Relaxed structures from a DFT study of one Fe atom on free-standing monolayer 1H-MoTe2 with one Te vacancy in the upper face

They can include metastable forms and reference structures, such as a clean host or a free molecule. Learned potentials proposed many of the starting structures, and made any amorphous part.

A slab (FeMo21Te41, net moment 2 μB), relaxed in r2SCAN+rVV10:
63
Lattice="15.928 3.0653 0 -10.6187 12.2614 0 0 0 18" pbc="T T F"
Te 1.802 3.137 7.139
Te 3.506 12.224 7.137
Te -1.75 3.053 7.206
Te 12.421 3.075 7.207
Te 3.568 6.157 7.233
Te -1.77 9.197 7.24
Te 1.767 9.193 7.227
Te -10.569 12.249 7.211
Te 7.107 12.244 7.178
Te -7.037 12.262 7.174
Te -3.527 12.268 7.245
Te 5.332 3.073 7.275
Te 8.877 3.075 7.257
Te -3.527 6.121 7.254
Te 0.007 6.143 7.261
Te 7.107 6.139 7.257
Te 10.648 6.128 7.29
Te -5.301 9.196 7.276
Te 5.326 9.207 7.269
Te 8.865 9.191 7.257
Te 0 12.263 7.264
Mo 1.839 1.129 8.923
Mo 5.26 13.197 8.926
Mo 0.033 4.044 9.006
Mo 3.517 4.116 9.024
Mo 14.218 4.067 8.992
Mo -1.777 7.165 9.048
Mo 1.805 7.17 9.036
Mo -3.516 10.236 9.049
Mo 0.008 10.194 9.039
Mo 3.513 10.249 9.022
Mo -7.12 10.252 9.016
Mo 7.109 10.256 9.04
Mo -5.315 13.256 9.037
Mo 1.834 13.296 9.006
Mo -3.476 4.079 9.054
Mo 7.119 4.105 9.057
Mo 10.671 4.056 9.054
Mo -5.297 7.13 9.056
Mo 5.328 7.146 9.05
Mo 8.858 7.163 9.067
Mo -1.777 13.297 9.051
Fe -10.448 12.182 10.377
Te -1.683 3 10.829
Te 1.763 3.047 10.825
Te 12.5 3.043 10.827
Te 5.306 3.07 10.808
Te 0.018 6.113 10.801
Te 3.55 6.135 10.844
Te 10.66 6.122 10.836
Te -5.327 9.216 10.809
Te 1.782 9.204 10.84
Te 5.31 9.224 10.81
Te -7.157 12.286 10.814
Te 0.034 12.272 10.801
Te 3.561 12.301 10.826
Te 7.028 12.338 10.815
Te 8.883 3.067 10.856
Te -3.516 6.12 10.856
Te 7.094 6.138 10.863
Te -1.761 9.2 10.851
Te 8.852 9.215 10.859
Te -3.544 12.269 10.852

A slab (FeMo21Te41), relaxed in r2SCAN+rVV10:
63
Lattice="15.928 3.0653 0 -10.6187 12.2614 0 0 0 18" pbc="T T F"
Fe 0 2.127 6.612
Te 5.31 15.157 7.454
Te 12.337 3.046 7.621
Te -1.962 3.144 7.618
Te 1.961 3.146 7.62
Te -7.025 12.246 7.617
Te 5.383 3.077 7.748
Te -3.586 6.179 7.732
Te -0.003 6.185 7.68
Te 3.58 6.18 7.75
Te -5.311 9.194 7.734
Te -1.779 9.21 7.737
Te 1.775 9.203 7.744
Te -0.014 12.25 7.73
Te 3.546 12.21 7.697
Te 7.064 12.213 7.707
Te -3.531 12.266 7.743
Te 8.854 3.071 7.759
Te 7.073 6.139 7.796
Te 10.544 6.143 7.755
Te 5.314 9.189 7.779
Te 8.829 9.195 7.784
Mo 1.736 0.933 9.28
Mo 14.196 3.998 9.28
Mo -0.002 4.079 9.373
Mo 5.3 13.369 9.414
Mo 5.283 1.018 9.511
Mo 3.603 4.112 9.52
Mo 10.658 4.082 9.522
Mo -1.781 7.151 9.514
Mo 1.768 7.151 9.525
Mo 12.326 7.184 9.515
Mo -7.116 10.24 9.476
Mo -3.551 10.226 9.536
Mo 0 10.216 9.536
Mo 3.542 10.221 9.549
Mo -1.764 13.287 9.544
Mo 1.799 13.293 9.472
Mo 7.105 4.085 9.578
Mo -5.323 7.171 9.557
Mo 5.305 7.164 9.588
Mo 8.831 7.159 9.588
Mo 7.062 10.233 9.566
Te -1.717 2.949 11.138
Te 1.713 2.946 11.137
Te 12.562 3.074 11.237
Te -7.24 12.281 11.237
Te 5.304 3.042 11.34
Te 8.909 3.061 11.347
Te -0.01 6.05 11.255
Te -3.536 6.132 11.335
Te 10.638 6.117 11.346
Te -5.359 9.24 11.316
Te -1.777 9.189 11.324
Te 1.764 9.193 11.336
Te -3.566 12.271 11.324
Te 0.043 12.279 11.307
Te 3.591 12.361 11.28
Te 7.011 12.383 11.286
Te 3.512 6.114 11.351
Te 7.074 6.127 11.388
Te 5.297 9.223 11.376
Te 8.838 9.229 11.372

A slab (FeMo21Te41), relaxed in r2SCAN+rVV10:
63
Lattice="15.928 3.0653 0 -10.6187 12.2614 0 0 0 18" pbc="T T F"
Fe 0.007 2.274 6.371
Te -0.002 0.02 7.799
Te 12.356 3.058 7.933
Te -7.045 12.256 7.926
Te -1.825 3.042 7.987
Te 1.826 3.043 7.988
Te 5.345 3.068 8.02
Te 8.854 3.067 8.026
Te -3.554 6.145 8.001
Te 0.001 6.126 7.994
Te 3.552 6.15 8.014
Te 7.07 6.132 8.04
Te 10.58 6.136 8.023
Te -5.309 9.189 8.001
Te -1.773 9.188 8.015
Te 1.774 9.192 8.017
Te 5.308 9.196 8.025
Te 8.834 9.199 8.028
Te -0.008 12.248 8.004
Te -3.537 12.261 8.017
Te 3.556 12.254 7.972
Te 7.053 12.258 7.974
Mo 1.749 0.891 9.666
Mo 14.182 3.96 9.669
Mo 5.302 13.433 9.684
Mo -0.001 4.064 9.757
Mo 3.57 4.097 9.794
Mo 7.093 4.082 9.83
Mo 10.651 4.08 9.801
Mo -1.773 7.132 9.801
Mo 1.768 7.14 9.807
Mo -5.312 7.155 9.809
Mo 5.298 7.159 9.83
Mo 8.832 7.159 9.831
Mo 12.359 7.167 9.789
Mo -7.105 10.237 9.757
Mo -3.549 10.215 9.805
Mo 0.001 10.21 9.807
Mo 3.546 10.235 9.802
Mo 7.062 10.243 9.807
Mo -5.336 13.273 9.795
Mo -1.764 13.281 9.812
Mo 1.791 13.297 9.759
Te -1.742 2.938 11.5
Te 1.74 2.932 11.498
Te 3.606 12.374 11.542
Te 7.001 12.385 11.541
Te 5.301 3.048 11.606
Te 12.493 3.045 11.575
Te 8.886 3.06 11.612
Te -3.54 6.117 11.605
Te -0.003 6.076 11.582
Te 3.525 6.111 11.615
Te 7.071 6.131 11.629
Te 10.629 6.127 11.604
Te -5.348 9.213 11.582
Te -1.774 9.184 11.597
Te 1.778 9.201 11.6
Te 5.302 9.223 11.615
Te 8.833 9.227 11.613
Te -7.178 12.243 11.573
Te -3.558 12.262 11.596
Te 0.034 12.268 11.584

A slab (FeMo21Te41, net moment 2 μB), relaxed in r2SCAN+rVV10:
63
Lattice="15.928 3.0653 0 -10.6187 12.2614 0 0 0 18" pbc="T T F"
Te -1.78 3.133 7.136
Te 7.13 12.215 7.138
Te 1.766 3.049 7.208
Te 12.364 3.068 7.177
Te -3.535 6.154 7.226
Te -1.763 9.214 7.24
Te 1.775 9.2 7.246
Te 8.863 9.176 7.233
Te 3.525 12.243 7.175
Te -7.096 12.267 7.207
Te 5.278 15.308 7.214
Te 5.297 3.059 7.292
Te 8.841 3.071 7.257
Te 0.007 6.148 7.266
Te 3.539 6.119 7.258
Te 7.077 6.12 7.258
Te 10.625 6.129 7.271
Te -5.297 9.202 7.263
Te 5.31 9.19 7.277
Te -3.549 12.273 7.254
Te 0.002 12.273 7.278
Mo 14.109 4.194 8.925
Mo 5.374 13.186 8.924
Mo 1.728 0.997 8.993
Mo -0.017 4.043 9.007
Mo -3.493 4.114 9.021
Mo 10.642 4.059 9.04
Mo -5.307 7.131 9.036
Mo -1.789 7.177 9.04
Mo -7.13 10.228 9.007
Mo -3.519 10.237 9.049
Mo 0.01 10.206 9.05
Mo 7.122 10.242 9.024
Mo 3.524 10.255 9.038
Mo 1.827 13.32 9.017
Mo 3.491 4.075 9.056
Mo 7.089 4.091 9.068
Mo 5.31 7.125 9.058
Mo 1.793 7.17 9.052
Mo 8.837 7.158 9.051
Mo -5.344 13.249 9.055
Mo -1.791 13.301 9.057
Fe 5.155 15.236 10.373
Te -1.743 3.046 10.827
Te 1.699 2.997 10.828
Te 5.286 3.051 10.837
Te 12.485 3.09 10.817
Te -3.533 6.135 10.841
Te -0.003 6.114 10.801
Te 10.648 6.134 10.809
Te -5.329 9.207 10.8
Te 5.321 9.214 10.808
Te 8.854 9.203 10.844
Te -7.175 12.236 10.831
Te 0.032 12.286 10.809
Te 3.606 12.334 10.816
Te 7.072 12.293 10.827
Te 8.869 3.071 10.86
Te 3.529 6.118 10.858
Te 7.083 6.132 10.864
Te -1.765 9.205 10.853
Te 1.785 9.214 10.854
Te -3.555 12.264 10.857

A slab (FeMo21Te41), relaxed in r2SCAN+rVV10:
63
Lattice="15.928 3.0653 0 -10.6187 12.2614 0 0 0 18" pbc="T T F"
Te -1.784 3.235 7.051
Te 7.213 12.162 7.054
Te 1.751 3.029 7.246
Te -3.543 6.184 7.227
Te 8.874 9.151 7.234
Te -0.059 12.242 7.24
Te -7.127 12.271 7.243
Te 5.278 3.048 7.308
Te 8.838 3.058 7.292
Te 12.359 3.057 7.309
Te 3.531 6.112 7.28
Te 7.074 6.094 7.275
Te 10.626 6.124 7.259
Te 0.015 6.16 7.268
Te -5.287 9.218 7.261
Te -1.759 9.219 7.268
Te 1.772 9.212 7.275
Te 5.311 9.171 7.275
Te 3.524 12.244 7.313
Te -3.563 12.282 7.291
Te 5.255 15.3 7.297
Mo 14.092 4.447 8.934
Mo 5.592 13.055 8.937
Mo 1.695 0.98 9.015
Mo -3.506 4.136 9.015
Mo -0.039 4.06 9.016
Mo -5.316 7.151 9.035
Mo -1.783 7.17 9.048
Mo -7.13 10.207 9.015
Mo 7.131 10.219 9.019
Mo 3.481 4.068 9.08
Mo 7.067 4.065 9.089
Mo 10.606 4.103 9.071
Mo 5.316 7.121 9.069
Mo 8.855 7.135 9.053
Mo 1.78 7.175 9.071
Mo -3.525 10.234 9.068
Mo 0 10.236 9.084
Mo 3.546 10.197 9.07
Mo -5.37 13.249 9.084
Mo 1.617 13.198 9.103
Mo -1.776 13.275 9.094
Fe 3.776 14.443 9.402
Te 1.673 2.984 10.835
Te -0.003 6.12 10.821
Te -3.55 6.155 10.837
Te 10.652 6.161 10.836
Te -5.328 9.21 10.818
Te 5.35 9.19 10.833
Te 8.862 9.182 10.837
Te -7.211 12.221 10.843
Te 5.263 3.044 10.869
Te 8.855 3.069 10.883
Te 12.458 3.138 10.858
Te -1.767 3.152 10.896
Te 3.527 6.118 10.87
Te 7.088 6.118 10.869
Te -1.773 9.191 10.866
Te 1.781 9.208 10.879
Te -0.063 12.232 10.949
Te 7.151 12.218 10.899
Te -3.579 12.261 10.877
Te 3.64 12.286 10.858

A slab (FeMo21Te41), relaxed in r2SCAN+rVV10:
63
Lattice="15.928 3.0653 0 -10.6187 12.2614 0 0 0 18" pbc="T T F"
Te -1.796 3.124 7.135
Te 7.114 12.206 7.138
Te 1.75 3.04 7.208
Te 12.347 3.058 7.176
Te -3.552 6.145 7.226
Te -1.779 9.205 7.24
Te 1.758 9.191 7.246
Te 8.847 9.166 7.233
Te 3.509 12.234 7.175
Te -7.112 12.258 7.207
Te 5.261 15.299 7.22
Te 5.28 3.049 7.293
Te 8.825 3.062 7.257
Te -0.01 6.138 7.268
Te 3.522 6.11 7.257
Te 7.06 6.111 7.257
Te 10.609 6.119 7.273
Te -5.314 9.193 7.265
Te 5.293 9.181 7.279
Te -3.565 12.264 7.254
Te -0.014 12.263 7.281
Mo 14.088 4.187 8.926
Mo 5.358 13.173 8.926
Mo 1.715 0.989 8.995
Mo -0.033 4.031 9.008
Mo 10.626 4.046 9.041
Mo -3.507 4.106 9.022
Mo -5.323 7.119 9.037
Mo -1.808 7.168 9.04
Mo -7.148 10.221 9.008
Mo -3.533 10.228 9.05
Mo 3.505 10.247 9.039
Mo 7.108 10.233 9.025
Mo 1.813 13.313 9.019
Mo 3.473 4.067 9.056
Mo 7.074 4.083 9.068
Mo 5.293 7.114 9.058
Mo 8.82 7.149 9.051
Mo 1.778 7.162 9.053
Mo -0.007 10.194 9.051
Mo -5.36 13.237 9.056
Mo -1.809 13.293 9.058
Fe 5.134 15.225 10.367
Te -1.759 3.037 10.829
Te 1.684 2.988 10.83
Te 5.269 3.042 10.835
Te 12.468 3.081 10.819
Te -3.55 6.125 10.843
Te -0.02 6.105 10.8
Te 10.632 6.124 10.807
Te -5.345 9.198 10.8
Te 5.304 9.205 10.807
Te 8.837 9.192 10.846
Te -7.19 12.227 10.833
Te 0.017 12.276 10.808
Te 3.59 12.324 10.819
Te 7.056 12.283 10.829
Te 8.852 3.061 10.861
Te 3.513 6.109 10.859
Te 7.067 6.122 10.865
Te -1.781 9.196 10.854
Te 1.768 9.205 10.855
Te -3.571 12.255 10.858
